Relaxed crystal structures

Ag2HgGeTe3S (Cm), relaxed in r2SCAN+rVV10:
{"group": "Cm", "cell": {"a": 8.753, "b": 8.765, "c": 7.413, "beta": 125.43}, "sites": [["Ag", "4b", 0, 0.217, 0], ["Hg", "2a", 0.4256, 0, 0.5103], ["Ge", "2a", 0.9636, 0, 0.5453], ["Te", "2a", 0.3332, 0, 0.8138], ["Te", "4b", 0.3771, 0.2689, 0.2792], ["S", "2a", 0.8436, 0, 0.7389]]}

RhAgHgGe (F-43m), relaxed in r2SCAN+rVV10:
{"group": "F-43m", "cell": {"a": 6.437}, "sites": [["Ge", "4a", 0, 0, 0], ["Hg", "4b", 0.5, 0.5, 0.5], ["Rh", "4c", 0.25, 0.25, 0.25], ["Ag", "4d", 0.75, 0.75, 0.75]]}

LiRhZnGe (F-43m), relaxed in r2SCAN+rVV10:
{"group": "F-43m", "cell": {"a": 5.965}, "sites": [["Ge", "4a", 0, 0, 0], ["Zn", "4b", 0.5, 0.5, 0.5], ["Rh", "4c", 0.25, 0.25, 0.25], ["Li", "4d", 0.75, 0.75, 0.75]]}

Li2NiGe (F-43m), relaxed in r2SCAN+rVV10:
{"group": "F-43m", "cell": {"a": 5.761}, "sites": [["Ge", "4a", 0, 0, 0], ["Li", "4b", 0.5, 0.5, 0.5], ["Ni", "4c", 0.25, 0.25, 0.25], ["Li", "4d", 0.75, 0.75, 0.75]]}

Pt3Cu6Ge (Cmmm), relaxed in r2SCAN+rVV10:
{"group": "Cmmm", "cell": {"a": 3.728, "b": 18.951, "c": 3.647}, "sites": [["Ge", "2a", 0, 0, 0], ["Pt", "2c", 0.5, 0, 0.5], ["Cu", "4i", 0, 0.3976, 0], ["Cu", "4j", 0, 0.1019, 0.5], ["Cu", "4i", 0, 0.1999, 0], ["Pt", "4j", 0, 0.3028, 0.5]]}

Cu2NiGe (Pmmn), relaxed in r2SCAN+rVV10:
{"group": "Pmmn", "origin": 1, "cell": {"a": 4.968, "b": 4.095, "c": 4.604}, "sites": [["Ge", "2a", 0, 0, 0.6573], ["Ni", "2b", 0, 0.5, 0.3624], ["Cu", "4f", 0.2506, 0, 0.1492]]}

Ni2Cu2Zn3Ge (Pn-3m), relaxed in r2SCAN+rVV10:
{"group": "Pn-3m", "origin": 1, "cell": {"a": 5.771}, "sites": [["Ge", "2a", 0, 0, 0], ["Ni", "4b", 0.25, 0.25, 0.25], ["Cu", "4c", 0.75, 0.75, 0.75], ["Zn", "6d", 0, 0.5, 0.5]]}

Ni2Cu2Zn3Ge (P4/mmm), relaxed in r2SCAN+rVV10:
{"group": "P4/mmm", "cell": {"a": 2.93, "c": 11.22}, "sites": [["Ge", "1a", 0, 0, 0], ["Ni", "2h", 0.5, 0.5, 0.1156], ["Zn", "2g", 0, 0, 0.2469], ["Cu", "2h", 0.5, 0.5, 0.3713], ["Zn", "1b", 0, 0, 0.5]]}

VAlGe (Fdd2), relaxed in r2SCAN+rVV10:
{"group": "Fdd2", "cell": {"a": 4.845, "b": 8.656, "c": 8.238}, "sites": [["V", "8a", 0, 0, 0], ["Al", "8a", 0, 0, 0.3324], ["Ge", "8a", 0, 0, 0.6731]]}

Rh2Cu2Zn2Ge (I4/mmm), relaxed in r2SCAN+rVV10:
{"group": "I4/mmm", "cell": {"a": 2.974, "c": 20.254}, "sites": [["Ge", "2a", 0, 0, 0], ["Rh", "4e", 0, 0, 0.4282], ["Zn", "4e", 0, 0, 0.1515], ["Cu", "4e", 0, 0, 0.2833]]}

Ni7RhCu7Zn13Ge4 (P4mm), relaxed in r2SCAN+rVV10:
{"group": "P4mm", "cell": {"a": 5.885, "c": 11.317}, "sites": [["Ge", "4d", 0.2509, 0.2509, 0], ["Rh", "1a", 0, 0, 0.1248], ["Ni", "1b", 0.5, 0.5, 0.1099], ["Ni", "2c", 0.5, 0, 0.1177], ["Zn", "4d", 0.2655, 0.2655, 0.2509], ["Zn", "1a", 0, 0, 0.3681], ["Cu", "1b", 0.5, 0.5, 0.3873], ["Cu", "2c", 0.5, 0, 0.3768], ["Zn", "4d", 0.2496, 0.2496, 0.5071], ["Cu", "1a", 0, 0, 0.6342], ["Cu", "1b", 0.5, 0.5, 0.6356], ["Cu", "2c", 0.5, 0, 0.6338], ["Zn", "4d", 0.2492, 0.2492, 0.7565], ["Ni", "1a", 0, 0, 0.885], ["Ni", "1b", 0.5, 0.5, 0.8827], ["Ni", "2c", 0.5, 0, 0.8864]]}

Rh4PdCu4Zn7Ge2 (P4/mmm), relaxed in r2SCAN:
{"group": "P4/mmm", "cell": {"a": 2.96, "c": 26.997}, "sites": [["Zn", "1a", 0, 0, 0], ["Cu", "2h", 0.5, 0.5, 0.0531], ["Zn", "2g", 0, 0, 0.105], ["Rh", "2h", 0.5, 0.5, 0.1661], ["Ge", "2g", 0, 0, 0.2207], ["Rh", "2h", 0.5, 0.5, 0.275], ["Zn", "2g", 0, 0, 0.336], ["Cu", "2h", 0.5, 0.5, 0.3879], ["Zn", "2g", 0, 0, 0.4415], ["Pd", "1d", 0.5, 0.5, 0.5]]}

Rh2CuAuZn2Ge (I4mm), relaxed in r2SCAN:
{"group": "I4mm", "cell": {"a": 3.031, "c": 21.027}, "sites": [["Ge", "2a", 0, 0, 0], ["Rh", "2a", 0, 0, 0.5684], ["Zn", "2a", 0, 0, 0.143], ["Cu", "2a", 0, 0, 0.7037], ["Au", "2a", 0, 0, 0.281], ["Zn", "2a", 0, 0, 0.8569], ["Rh", "2a", 0, 0, 0.4313]]}

Rh2CuAuZn2Ge (Imm2), relaxed in r2SCAN:
{"group": "Imm2", "cell": {"a": 3.095, "b": 2.975, "c": 20.984}, "sites": [["Ge", "2a", 0, 0, 0], ["Rh", "2a", 0, 0, 0.568], ["Zn", "2a", 0, 0, 0.1429], ["Cu", "2a", 0, 0, 0.7035], ["Au", "2a", 0, 0, 0.2811], ["Zn", "2a", 0, 0, 0.8573], ["Rh", "2a", 0, 0, 0.4317]]}

Rh4PtCu4Zn7Ge2 (P4/mmm), relaxed in r2SCAN:
{"group": "P4/mmm", "cell": {"a": 2.957, "c": 27.108}, "sites": [["Zn", "1a", 0, 0, 0], ["Cu", "2h", 0.5, 0.5, 0.0529], ["Zn", "2g", 0, 0, 0.1047], ["Rh", "2h", 0.5, 0.5, 0.1656], ["Ge", "2g", 0, 0, 0.22], ["Rh", "2h", 0.5, 0.5, 0.2741], ["Zn", "2g", 0, 0, 0.3351], ["Cu", "2h", 0.5, 0.5, 0.3867], ["Zn", "2g", 0, 0, 0.4404], ["Pt", "1d", 0.5, 0.5, 0.5]]}

Rh4PdCu4Zn7Ge2 (P4/mmm), relaxed in r2SCAN:
{"group": "P4/mmm", "cell": {"a": 2.943, "c": 27.303}, "sites": [["Zn", "1a", 0, 0, 0], ["Cu", "2h", 0.5, 0.5, 0.0526], ["Zn", "2g", 0, 0, 0.1057], ["Cu", "2h", 0.5, 0.5, 0.1586], ["Zn", "2g", 0, 0, 0.2112], ["Rh", "2h", 0.5, 0.5, 0.272], ["Ge", "2g", 0, 0, 0.3265], ["Rh", "2h", 0.5, 0.5, 0.3806], ["Zn", "2g", 0, 0, 0.4417], ["Pd", "1d", 0.5, 0.5, 0.5]]}

Rh4PdCu4Zn7Ge2 (P4/mmm), relaxed in r2SCAN+rVV10:
{"group": "P4/mmm", "cell": {"a": 2.932, "c": 27.175}, "sites": [["Zn", "1a", 0, 0, 0], ["Cu", "2h", 0.5, 0.5, 0.0527], ["Zn", "2g", 0, 0, 0.106], ["Cu", "2h", 0.5, 0.5, 0.1588], ["Zn", "2g", 0, 0, 0.2113], ["Rh", "2h", 0.5, 0.5, 0.2722], ["Ge", "2g", 0, 0, 0.3268], ["Rh", "2h", 0.5, 0.5, 0.3812], ["Zn", "2g", 0, 0, 0.4419], ["Pd", "1d", 0.5, 0.5, 0.5]]}

Ni2Cu2Zn3Ge (R-3m), relaxed in r2SCAN+rVV10:
{"group": "R-3m", "cell": {"a": 4.052, "c": 20.238}, "sites": [["Ge", "3a", 0, 0, 0], ["Cu", "6c", 0, 0, 0.1241], ["Zn", "6c", 0, 0, 0.248], ["Ni", "6c", 0, 0, 0.3715], ["Zn", "3b", 0, 0, 0.5]]}

Ni2Cu2Zn3Ge (Pmmn), relaxed in r2SCAN+rVV10:
{"group": "Pmmn", "origin": 1, "cell": {"a": 6.3, "b": 3.879, "c": 7.876}, "sites": [["Ge", "2a", 0, 0, 0.8972], ["Zn", "2b", 0, 0.5, 0.1403], ["Zn", "2a", 0, 0, 0.3646], ["Zn", "2b", 0, 0.5, 0.6123], ["Ni", "4f", 0.2736, 0, 0.1209], ["Cu", "4f", 0.2356, 0, 0.6285]]}
